Relaxed crystal structures

Cs2CdSnTe4 (I-42m), relaxed in r2SCAN:
{"group": "I-42m", "cell": {"a": 9.255, "c": 7.579}, "sites": [["Cs", "4c", 0, 0.5, 0], ["Cd", "2a", 0, 0, 0], ["Sn", "2b", 0, 0, 0.5], ["Te", "8i", 0.1617, 0.1617, 0.2615]]}

Cs2CdSnTe4 (I-4), relaxed in r2SCAN:
{"group": "I-4", "cell": {"a": 8.666, "c": 9.453}, "sites": [["Cd", "2a", 0, 0, 0], ["Sn", "2c", 0, 0.5, 0.25], ["Cs", "2b", 0, 0, 0.5], ["Cs", "2d", 0, 0.5, 0.75], ["Te", "8g", 0.1522, 0.2653, 0.1074]]}
